Relaxed surfaces of Tl3Sc2Mg3 (P4/mmm)

Miller indices refer to the conventional cell with roughly a = 3.5 Å, c = 14.7 Å. A slab's termination, or an adsorbate's site, needn't be the most stable one. Unless it was free, the lattice is the bulk crystal's, which may come from another functional.

A (104) slab (15 Mg, 10 Sc and 15 Tl atoms, net moment 4.6 μB), relaxed in r2SCAN with the first 8 atoms held:
40
Lattice="3.5333 0 0 0 20.3634 0 0 0 25.3" pbc="T T F"
Tl 0 2.895 12.537
Mg 1.767 0.42 12.606
Sc 1.767 5.501 12.596
Tl 0 8.102 12.65
Sc 1.767 10.704 12.704
Mg 1.767 15.784 12.694
Mg 0 18.284 12.65
Tl 0 13.31 12.763
Mg 1.767 5.21 7.306
Tl 0 7.678 7.291
Tl 0 17.734 7.316
Mg 0 2.56 7.36
Tl 0 12.604 7.439
Mg 1.767 20.286 7.474
Sc 1.767 10.134 7.613
Sc 1.767 15.11 7.795
Tl 0 5.316 9.886
Mg 0 0.344 10.036
Mg 1.767 2.867 9.973
Mg 1.767 18.156 10.034
Sc 1.767 7.828 10.109
Tl 0 10.453 10.126
Sc 1.767 13.026 10.214
Tl 0 15.687 10.224
Tl 0 0.518 15.076
Sc 1.767 3.179 15.086
Tl 0 5.751 15.174
Sc 1.767 8.376 15.191
Mg 1.767 13.337 15.327
Mg 0 15.861 15.264
Mg 1.767 18.412 15.266
Tl 0 10.889 15.414
Sc 1.767 1.095 17.505
Sc 1.767 6.071 17.687
Mg 1.767 16.282 17.826
Tl 0 3.6 17.861
Mg 0 13.645 17.94
Tl 0 8.526 18.009
Mg 1.767 10.995 17.994
Tl 0 18.834 17.984

A (110) slab (15 Mg, 10 Sc and 15 Tl atoms, net moment 4.5 μB), relaxed in r2SCAN:
40
Lattice="4.9968 0 0 0 14.6603 0 0 0 24.8936" pbc="T T F"
Tl 0 3.663 7.197
Mg 2.498 5.31 7.23
Mg 2.498 9.35 7.23
Tl 0 10.998 7.197
Mg 0 7.33 7.332
Tl 0 0 7.385
Sc 2.498 1.842 7.702
Sc 2.498 12.818 7.702
Mg 2.498 7.33 9.699
Mg 0 5.565 9.843
Mg 0 9.095 9.843
Tl 2.498 3.957 9.934
Tl 2.498 10.703 9.934
Tl 2.498 0 10.083
Sc 0 2 10.107
Sc 0 12.66 10.107
Tl 0 0 12.447
Sc 2.498 2.026 12.447
Tl 0 4.016 12.447
Mg 2.498 5.673 12.447
Mg 0 7.33 12.447
Mg 2.498 8.987 12.447
Tl 0 10.644 12.447
Sc 2.498 12.634 12.447
Tl 2.498 0 14.811
Sc 0 2 14.787
Sc 0 12.66 14.787
Tl 2.498 3.957 14.959
Tl 2.498 10.703 14.959
Mg 0 5.565 15.051
Mg 0 9.095 15.051
Mg 2.498 7.33 15.195
Sc 2.498 1.842 17.192
Sc 2.498 12.818 17.192
Tl 0 0 17.508
Mg 0 7.33 17.561
Tl 0 3.663 17.696
Mg 2.498 5.31 17.664
Mg 2.498 9.35 17.664
Tl 0 10.998 17.696

A (001) slab (3 Mg, 2 Sc and 3 Tl atoms, net moment 0.7 μB), relaxed in r2SCAN with the first 3 atoms held:
8
Lattice="3.5333 0 0 0 3.5333 0 0 0 27.8266" pbc="T T F"
Tl 0 0 12.722
Sc 1.767 1.767 14.639
Tl 0 0 16.549
Mg 1.767 1.767 7.297
Mg 0 0 9.075
Mg 1.767 1.767 10.929
Sc 1.767 1.767 18.373
Tl 0 0 20.096

A (105) slab (15 Mg, 10 Sc and 15 Tl atoms, net moment 4 μB), relaxed in r2SCAN with the first 15 atoms held:
40
Lattice="3.5333 0 0 0 22.957 0 0 0 25.9757" pbc="T T F"
Tl 0 12.081 11.068
Sc 1.767 14.66 11.41
Tl 0 17.244 11.757
Mg 1.767 19.711 11.963
Mg 0 22.2 12.196
Mg 1.767 1.732 12.429
Tl 0 4.199 12.635
Sc 1.767 6.783 12.982
Tl 0 9.362 13.324
Sc 1.767 11.941 13.666
Tl 0 14.525 14.013
Mg 1.767 16.992 14.219
Mg 0 19.481 14.452
Mg 1.767 21.97 14.686
Tl 0 1.48 14.892
Mg 1.767 2.253 7.524
Mg 0 4.762 7.485
Mg 1.767 7.344 7.775
Tl 0 9.796 8.061
Sc 1.767 12.211 8.539
Tl 0 14.655 8.589
Tl 0 19.745 9.216
Sc 1.767 17.083 9.267
Mg 1.767 22.259 9.531
Mg 0 1.866 9.918
Mg 1.767 4.465 10.089
Tl 0 6.957 10.296
Sc 1.767 9.453 10.801
Sc 1.767 4.09 15.215
Tl 0 6.671 15.604
Sc 1.767 9.269 15.823
Tl 0 11.703 16.467
Mg 1.767 14.165 16.563
Mg 0 16.776 16.839
Mg 1.767 19.377 17.005
Sc 1.767 1.534 17.382
Tl 0 21.874 17.385
Tl 0 3.893 18.056
Sc 1.767 6.308 18.116
Tl 0 8.753 18.307

A (214) slab (24 Mg, 16 Sc and 24 Tl atoms, net moment 8.5 μB), relaxed in r2SCAN with the first 32 atoms held:
64
Lattice="7.9006 0 0 3.1602 15.9648 0 0 0 25.1855" pbc="T T F"
Sc 5.53 1.061 10.447
Tl 7.901 3.128 10.416
Sc 2.37 5.195 10.386
Tl 4.74 7.268 10.352
Mg 7.111 9.173 10.391
Mg 9.481 11.11 10.416
Mg 3.95 13.048 10.441
Tl 6.32 14.952 10.48
Sc 7.111 5.82 11.837
Tl 1.58 7.894 11.803
Mg 3.95 9.798 11.842
Sc 2.37 1.687 11.898
Tl 4.74 3.753 11.867
Mg 6.32 11.736 11.867
Mg 8.691 13.673 11.892
Tl 3.16 15.578 11.931
Sc 7.111 2.312 13.349
Tl 1.58 4.379 13.318
Sc 3.95 6.446 13.288
Tl 6.32 8.519 13.254
Mg 8.691 10.424 13.293
Mg 3.16 12.361 13.318
Mg 5.53 14.299 13.343
Tl 4.74 0.239 13.382
Sc 8.691 7.071 14.739
Tl 3.16 9.145 14.705
Mg 5.53 11.05 14.744
Tl 1.58 0.864 14.834
Sc 3.95 2.938 14.8
Tl 6.32 5.005 14.769
Mg 7.901 12.987 14.769
Mg 10.271 14.924 14.794
Tl 3.281 5.815 7.285
Tl 6.428 2.097 7.535
Mg 5.525 7.818 7.531
Tl 4.889 13.793 7.488
Mg 7.918 9.864 7.557
Mg 2.411 11.872 7.58
Sc 0.868 3.986 7.749
Sc 7.246 15.905 7.85
Tl 8.146 6.839 8.495
Mg 5.005 10.68 8.68
Tl 3.371 2.669 8.769
Mg 2.583 8.668 8.819
Mg 7.402 12.642 8.817
Tl 9.748 14.536 8.755
Sc 0.952 0.635 9.029
Sc 5.755 4.761 8.979
Sc 8.466 3.371 16.207
Sc 5.369 7.497 16.156
Tl 2.949 5.463 16.416
Tl 7.633 9.561 16.431
Mg 9.98 11.455 16.368
Mg 6.897 15.43 16.367
Mg 4.476 13.417 16.505
Tl 6.075 1.293 16.691
Sc 2.234 8.192 17.336
Sc 5.452 4.146 17.436
Mg 7.07 12.225 17.606
Mg 9.463 14.234 17.629
Mg 0.796 0.314 17.654
Tl 7.793 6.036 17.65
Tl 4.592 10.304 17.698
Tl 3.04 2.317 17.9

A (213) slab (21 Mg, 14 Sc and 21 Tl atoms, net moment 7.9 μB), relaxed in r2SCAN with the first 22 atoms held:
56
Lattice="7.9006 0 0 -1.5801 15.4077 0 0 0 25.2603" pbc="T T F"
Sc 3.95 3.033 10.621
Tl 6.32 5.1 10.783
Mg 0.79 6.993 11.001
Mg 3.16 8.919 11.209
Mg 5.53 10.846 11.416
Tl 0 12.738 11.634
Sc 2.37 14.806 11.796
Tl 6.32 1.458 11.96
Sc 0.79 3.519 12.124
Tl 3.16 5.586 12.286
Mg 5.53 7.479 12.505
Mg 0 9.405 12.712
Mg 2.37 11.332 12.92
Tl 4.74 13.224 13.138
Sc -0.79 15.292 13.3
Tl 3.16 1.945 13.464
Sc 5.53 4.005 13.628
Tl 0 6.072 13.79
Mg 2.37 7.965 14.008
Mg 4.74 9.891 14.216
Mg -0.79 11.818 14.423
Tl 1.58 13.711 14.641
Tl 0.228 0.177 7.695
Tl 4.906 3.989 7.722
Sc 2.57 2.014 7.989
Mg 7.108 5.945 8.01
Mg 1.575 7.962 8.23
Mg 3.972 9.932 8.463
Tl 6.451 11.897 8.539
Tl 5.075 0.549 8.758
Tl 1.824 4.84 8.869
Sc 0.937 14.035 9.025
Sc 7.35 2.737 9.201
Mg 4.151 6.651 9.362
Mg 6.568 8.629 9.456
Mg 1.041 10.592 9.734
Tl 3.354 12.45 9.903
Sc 5.605 14.398 10.427
Tl 1.6 1.042 10.6
Sc 5.505 0.312 14.686
Tl -0.048 2.38 14.903
Sc 2.249 4.34 15.094
Tl 4.495 6.337 15.517
Mg 6.812 8.205 15.681
Mg 1.284 10.126 16.004
Mg 3.704 12.119 16.073
Sc 2.16 0.751 16.157
Sc 6.949 4.811 16.33
Tl 6.064 13.967 16.464
Tl 4.407 2.874 16.637
Tl 1.428 6.929 16.846
Mg 3.899 8.863 16.956
Mg 6.29 10.833 17.177
Sc 6.798 1.262 17.331
Mg 0.741 12.858 17.378
Tl 2.941 14.787 17.665

A (213) slab (21 Mg, 14 Sc and 21 Tl atoms, net moment 7.6 μB), relaxed in r2SCAN with the first 21 atoms held:
56
Lattice="7.9006 0 0 -1.5801 15.4077 0 0 0 25.206" pbc="T T F"
Tl 6.32 1.458 10.783
Sc 0.79 3.519 10.947
Tl 3.16 5.586 11.109
Mg 5.53 7.479 11.327
Mg 0 9.405 11.535
Mg 2.37 11.332 11.742
Tl 4.74 13.224 11.96
Sc -0.79 15.292 12.122
Tl 3.16 1.945 12.286
Sc 5.53 4.005 12.45
Tl 0 6.072 12.612
Mg 2.37 7.965 12.831
Mg 4.74 9.891 13.038
Mg -0.79 11.818 13.246
Tl 1.58 13.711 13.464
Sc 5.53 0.37 13.626
Tl 0 2.431 13.79
Sc 2.37 4.491 13.954
Tl 4.74 6.559 14.116
Mg -0.79 8.451 14.334
Mg 1.58 10.378 14.542
Tl 6.554 11.905 7.534
Tl 4.856 0.681 7.918
Tl 1.692 4.465 7.993
Sc 1.111 13.864 8.009
Sc 7.215 2.505 8.231
Mg 3.904 6.429 8.325
Mg 6.226 8.585 8.498
Mg 0.902 10.405 8.693
Tl 3.426 12.096 8.689
Tl 1.792 1.084 9.108
Tl 6.517 5.312 9.123
Sc 5.617 14.4 9.163
Sc 4.15 3.222 9.518
Mg 0.892 7.104 9.697
Mg 3.292 8.999 9.883
Mg 5.602 10.93 10.301
Tl 0.031 12.762 10.509
Sc 2.425 14.779 10.708
Mg 3.946 12.381 14.729
Tl 6.327 14.222 14.92
Sc 2.341 0.733 15.124
Tl 4.568 2.765 15.445
Sc 6.922 4.776 15.395
Tl 1.29 6.771 15.866
Mg 3.632 8.668 15.99
Mg 6.039 10.645 16.266
Sc 6.959 1.253 16.388
Mg 0.577 12.738 16.366
Sc 3.799 5.34 16.631
Tl 1.404 3.178 16.754
Tl 2.899 14.654 16.769
Tl 6.156 7.43 17.186
Mg 0.729 9.349 17.26
Mg 3.107 11.313 17.44
Mg 5.41 13.369 17.531

A (212) slab (21 Mg, 14 Sc and 21 Tl atoms, net moment 6.8 μB), relaxed in r2SCAN:
56
Lattice="7.9006 0 0 1.5801 14.9971 0 0 0 25.6441" pbc="T T F"
Tl 1.761 11.481 7.623
Mg 7.508 5.763 7.705
Mg 1.36 8.297 7.93
Sc 4.185 13.275 8.346
Tl 4.812 0.432 8.511
Mg 4.011 9.817 8.51
Tl 1.782 4.102 8.572
Tl 6.563 11.517 8.622
Sc 7.118 2.359 8.919
Mg 3.772 6.356 8.99
Mg 6.355 8.145 9.33
Sc 8.744 13.661 9.614
Tl 1.684 0.748 9.706
Sc 3.991 2.853 10.238
Tl 6.226 4.937 10.191
Mg 8.642 10.121 10.211
Mg 0.76 6.661 10.589
Tl 3.151 11.828 10.71
Mg 3.096 8.495 11.248
Sc 5.55 13.83 11.175
Tl 6.298 0.979 11.419
Mg 5.564 10.301 11.492
Sc 0.783 3.162 11.605
Tl 3.114 5.34 11.841
Mg 5.572 7.018 12.244
Tl 7.859 12.085 12.257
Sc 2.377 14.176 12.586
Tl 3.16 1.332 12.822
Mg 7.901 8.83 12.822
Sc 5.523 3.485 13.058
Tl 7.942 5.575 13.387
Mg 2.328 10.643 13.4
Tl 4.787 12.32 13.803
Sc 7.118 14.499 14.039
Tl 7.923 1.684 14.225
Mg 2.337 7.36 14.152
Mg 4.805 9.166 14.396
Sc 2.351 3.831 14.469
Tl 4.75 5.833 14.934
Mg 7.141 10.999 15.055
Mg 7.159 7.54 15.433
Sc 3.91 14.808 15.406
Tl 1.675 12.724 15.453
Tl 4.636 1.915 15.938
Sc 7.057 4 16.03
Mg 1.546 9.516 16.314
Sc 7.103 0.305 16.726
Mg 4.129 11.304 16.654
Tl 1.338 6.144 17.022
Tl 1.508 2.232 17.134
Mg 3.889 7.844 17.134
Tl 6.119 13.559 17.072
Sc 3.716 4.386 17.298
Mg 6.54 9.364 17.714
Mg 8.293 11.898 17.939
Tl 6.14 6.18 18.021

A (100) slab (9 Mg, 6 Sc and 9 Tl atoms, net moment 3.1 μB), relaxed in r2SCAN:
24
Lattice="3.5333 0 0 0 14.6603 0 0 0 25.4998" pbc="T T F"
Mg 1.767 9.301 7.58
Sc 1.767 1.828 8.142
Mg 0 7.053 8.715
Tl 0 4.056 9.022
Tl 0 11.162 9.07
Tl 0 14.495 9.404
Mg 1.767 8.943 10.739
Mg 1.767 5.633 10.855
Sc 1.767 12.641 11.132
Sc 1.767 2.059 11.155
Tl 0 0 12.75
Mg 0 7.33 12.75
Tl 0 10.557 12.695
Tl 0 4.103 12.805
Sc 1.767 12.601 14.344
Sc 1.767 2.019 14.368
Mg 1.767 9.027 14.644
Mg 1.767 5.717 14.761
Tl 0 0.165 16.096
Tl 0 3.498 16.43
Tl 0 10.604 16.478
Mg 0 7.608 16.785
Sc 1.767 12.833 17.358
Mg 1.767 5.36 17.92

A (111) slab (15 Mg, 10 Sc and 15 Tl atoms, net moment 4.5 μB), relaxed in r2SCAN with the first 14 atoms held:
40
Lattice="4.9968 0 0 2.4984 14.8717 0 0 0 26.8923" pbc="T T F"
Sc 4.997 12.149 11.412
Tl 2.498 14.032 11.733
Sc 2.498 1.044 12.054
Tl 4.997 2.933 12.376
Mg 2.498 4.643 12.667
Mg 4.997 6.387 12.964
Mg 2.498 8.131 13.261
Tl 4.997 9.84 13.553
Sc 2.498 11.729 13.875
Tl 4.997 13.613 14.196
Sc 4.997 0.624 14.517
Tl 2.498 2.514 14.839
Mg 4.997 4.223 15.13
Mg 2.498 5.967 15.427
Tl 4.998 3.697 7.367
Mg 2.5 5.473 7.759
Mg 4.998 7.194 8.109
Mg 2.502 9.145 8.259
Tl 5 10.779 8.368
Tl 4.999 14.393 9.006
Sc 2.5 12.526 9.095
Sc 4.998 1.28 9.62
Tl 2.499 3.067 9.576
Mg 4.997 4.938 10.201
Mg 2.5 6.875 10.463
Mg 4.997 8.633 10.788
Tl 2.498 10.214 11.101
Mg 4.996 7.721 15.77
Tl 2.497 9.333 15.996
Sc 4.996 11.269 16.251
Tl 2.498 13.209 16.492
Sc 2.498 0.349 16.984
Mg 2.498 3.766 17.644
Tl 4.996 2.236 17.713
Mg 4.996 5.544 17.923
Mg 2.498 7.391 18.314
Sc 2.496 10.938 18.579
Tl 4.996 9.011 18.722
Tl 4.995 12.805 19.117
Sc 2.497 14.415 19.081

A (103) slab (24 Mg, 16 Sc and 24 Tl atoms, net moment 6.9 μB), relaxed in r2SCAN with the first 26 atoms held:
64
Lattice="3.5333 0 0 0 36.1818 0 0 0 26.353" pbc="T T F"
Tl 0 17.052 11.124
Tl 0 35.143 11.124
Sc 1.767 14.463 11.432
Sc 1.767 32.554 11.432
Tl 0 11.88 11.745
Tl 0 29.971 11.745
Sc 1.767 9.297 12.057
Sc 1.767 27.388 12.057
Tl 0 6.709 12.366
Tl 0 24.799 12.366
Mg 1.767 4.269 12.781
Mg 1.767 22.359 12.781
Mg 0 1.8 13.176
Mg 0 19.891 13.176
Mg 1.767 17.422 13.572
Mg 1.767 35.513 13.572
Tl 0 14.982 13.987
Tl 0 33.073 13.987
Sc 1.767 12.393 14.296
Sc 1.767 30.484 14.296
Tl 0 9.81 14.608
Tl 0 27.901 14.608
Sc 1.767 7.227 14.921
Sc 1.767 25.318 14.921
Tl 0 4.638 15.229
Tl 0 22.729 15.229
Mg 0 5.857 7.502
Mg 1.767 3.268 7.736
Tl 0 18.67 7.94
Mg 1.767 21.139 7.932
Tl 0 0.734 7.958
Tl 0 31.893 8.695
Sc 1.767 34.385 8.732
Tl 0 13.621 8.762
Sc 1.767 16.181 8.765
Tl 0 8.723 8.969
Sc 1.767 29.503 9.231
Sc 1.767 11.207 9.302
Tl 0 27.055 9.266
Mg 1.767 24.626 9.723
Mg 1.767 6.471 9.95
Mg 0 3.905 10.264
Mg 0 22.094 10.267
Mg 1.767 1.378 10.593
Mg 1.767 19.486 10.632
Mg 1.767 2.205 15.721
Mg 1.767 20.313 15.76
Mg 0 17.785 16.089
Mg 0 35.778 16.086
Mg 1.767 15.219 16.403
Mg 1.767 33.246 16.63
Sc 1.767 10.484 17.051
Sc 1.767 28.369 17.122
Tl 0 30.817 17.087
Tl 0 12.967 17.384
Sc 1.767 5.51 17.588
Tl 0 8.07 17.591
Sc 1.767 23.487 17.621
Tl 0 25.979 17.658
Mg 1.767 0.552 18.421
Tl 0 3.021 18.413
Tl 0 20.957 18.395
Mg 1.767 18.422 18.617
Mg 0 15.833 18.851

A (212) slab (21 Mg, 14 Sc and 21 Tl atoms, net moment 7.4 μB), relaxed in r2SCAN with the first 24 atoms held:
56
Lattice="7.9006 0 0 1.5801 14.9971 0 0 0 26.112" pbc="T T F"
Sc 3.95 2.7 10.909
Mg 8.691 10.06 10.939
Tl 6.32 4.74 11.277
Tl 3.16 11.922 11.346
Mg 0.79 6.602 11.684
Sc 5.53 13.962 11.714
Tl 6.32 0.999 12.084
Mg 3.16 8.497 12.084
Sc 0.79 3.033 12.454
Mg 5.53 10.393 12.483
Tl 3.16 5.073 12.822
Tl 7.901 12.255 12.89
Mg 5.53 6.934 13.229
Sc 2.37 14.295 13.259
Tl 3.16 1.332 13.629
Mg 7.901 8.83 13.629
Sc 5.53 3.366 13.998
Mg 2.37 10.726 14.028
Tl 7.901 5.406 14.367
Tl 4.74 12.588 14.435
Mg 2.37 7.267 14.774
Sc 7.111 14.628 14.803
Tl 7.901 1.665 15.173
Mg 4.74 9.163 15.173
Tl 0.226 0.068 7.74
Tl 4.877 3.871 8.104
Sc 2.541 1.883 8.202
Tl 1.7 11.383 8.267
Mg 7.044 5.804 8.56
Tl 5.062 0.389 8.865
Mg 1.456 7.874 8.946
Sc 4.18 13.421 8.909
Tl 1.758 4.622 9.296
Mg 3.963 9.759 9.306
Sc 7.331 2.505 9.466
Tl 6.447 11.456 9.532
Mg 4.027 6.352 10.012
Sc 8.653 13.553 10.251
Mg 6.401 8.228 10.351
Tl 1.557 0.669 10.701
Sc 2.279 3.608 15.47
Mg 7.172 11.162 15.54
Tl 1.699 13.077 15.96
Tl 4.539 5.514 16.138
Sc 2.469 0.023 16.296
Mg 6.846 7.359 16.457
Sc 7.047 3.959 16.817
Tl 4.52 2.146 16.904
Mg 1.325 9.263 16.943
Mg 3.707 11.32 17.233
Sc 6.677 0.244 17.513
Tl 1.461 6.003 17.524
Tl 6.003 13.155 17.717
Mg 3.92 7.893 17.806
Mg 6.274 9.868 18.134
Mg 8.564 11.898 18.386

A (103) slab (12 Mg, 8 Sc and 12 Tl atoms, net moment 3.4 μB), relaxed in r2SCAN with the first 12 atoms held:
32
Lattice="3.5333 0 0 0 18.0909 0 0 0 25.958" pbc="T T F"
Sc 1.767 14.463 11.037
Tl 0 11.88 11.35
Sc 1.767 9.297 11.662
Tl 0 6.709 11.971
Mg 1.767 4.269 12.386
Mg 0 1.8 12.781
Mg 1.767 17.422 13.176
Tl 0 14.982 13.592
Sc 1.767 12.393 13.901
Tl 0 9.81 14.213
Sc 1.767 7.227 14.526
Tl 0 4.638 14.834
Mg 1.767 3.214 7.542
Tl 0 0.746 7.563
Tl 0 13.86 8.293
Sc 1.767 16.355 8.38
Sc 1.767 11.473 8.821
Tl 0 9.028 8.874
Mg 1.767 6.58 9.315
Mg 0 4.071 9.888
Mg 1.767 1.473 10.233
Tl 0 17.115 10.775
Mg 1.767 2.238 15.377
Mg 0 17.797 15.702
Mg 1.767 15.211 16.005
Sc 1.767 10.466 16.657
Tl 0 12.965 16.998
Sc 1.767 5.505 17.201
Tl 0 8.049 17.213
Tl 0 2.971 18.017
Mg 1.767 0.422 18.224
Mg 0 15.897 18.437

A (112) slab (15 Mg, 10 Sc and 15 Tl atoms, net moment 4.6 μB), relaxed in r2SCAN:
40
Lattice="4.9968 0 0 0 15.4885 0 0 0 26.6194" pbc="T T F"
Tl 0 3.534 7.361
Mg 2.498 5.241 8.069
Sc 0 13.041 8.399
Mg 0 6.882 8.523
Tl 2.498 14.61 8.556
Mg 2.498 8.648 9.039
Tl 0 10.181 9.238
Sc 0 0.836 9.306
Tl 2.498 2.6 9.474
Sc 2.498 11.899 10.329
Mg 0 4.373 10.353
Mg 2.498 6.197 10.984
Tl 0 13.838 11.171
Mg 0 7.895 11.392
Sc 2.498 0.212 11.66
Tl 2.498 9.315 12.03
Tl 0 2.022 12.236
Mg 2.498 3.632 12.585
Sc 0 11.155 12.577
Mg 0 5.326 13.31
Tl 2.498 13.07 13.31
Mg 2.498 7.02 14.034
Sc 0 14.986 14.042
Tl 0 8.63 14.383
Tl 2.498 1.337 14.589
Sc 2.498 10.441 14.959
Mg 0 2.757 15.227
Tl 0 12.303 15.449
Mg 2.498 4.456 15.635
Mg 0 6.279 16.267
Sc 2.498 14.242 16.29
Tl 2.498 8.052 17.145
Sc 0 9.816 17.314
Tl 0 0.471 17.381
Mg 2.498 2.005 17.58
Mg 0 3.77 18.096
Tl 2.498 11.531 18.064
Sc 0 13.1 18.22
Mg 2.498 5.411 18.551
Tl 0 7.119 19.258

A (102) slab (12 Mg, 8 Sc and 12 Tl atoms, net moment 3.2 μB), relaxed in r2SCAN with the first 12 atoms held:
32
Lattice="3.5333 0 0 0 16.2745 0 0 0 26.8692" pbc="T T F"
Tl 0 6.69 11.392
Tl 0 15.12 11.533
Mg 1.767 4.361 12.23
Sc 1.767 12.626 12.292
Mg 0 2.001 13.054
Tl 0 10.138 13.054
Sc 1.767 7.65 13.816
Mg 1.767 15.914 13.877
Tl 0 5.156 14.575
Tl 0 13.586 14.715
Mg 1.767 2.827 15.413
Sc 1.767 11.092 15.474
Mg 1.767 2.45 7.651
Sc 1.767 10.375 7.918
Tl 0 0.062 8.068
Tl 0 7.986 8.132
Mg 1.767 5.709 8.658
Sc 1.767 14.082 9.237
Mg 0 3.537 9.894
Tl 0 11.689 9.87
Mg 1.767 1.105 10.608
Sc 1.767 9.135 10.727
Tl 0 8.626 16.197
Mg 0 0.454 16.287
Sc 1.767 6.083 16.982
Mg 1.767 14.284 17.041
Tl 0 3.748 17.998
Tl 0 12.216 18.323
Sc 1.767 9.738 18.466
Mg 1.767 1.359 18.719
Tl 0 7.384 19.205
Mg 0 15.163 19.392
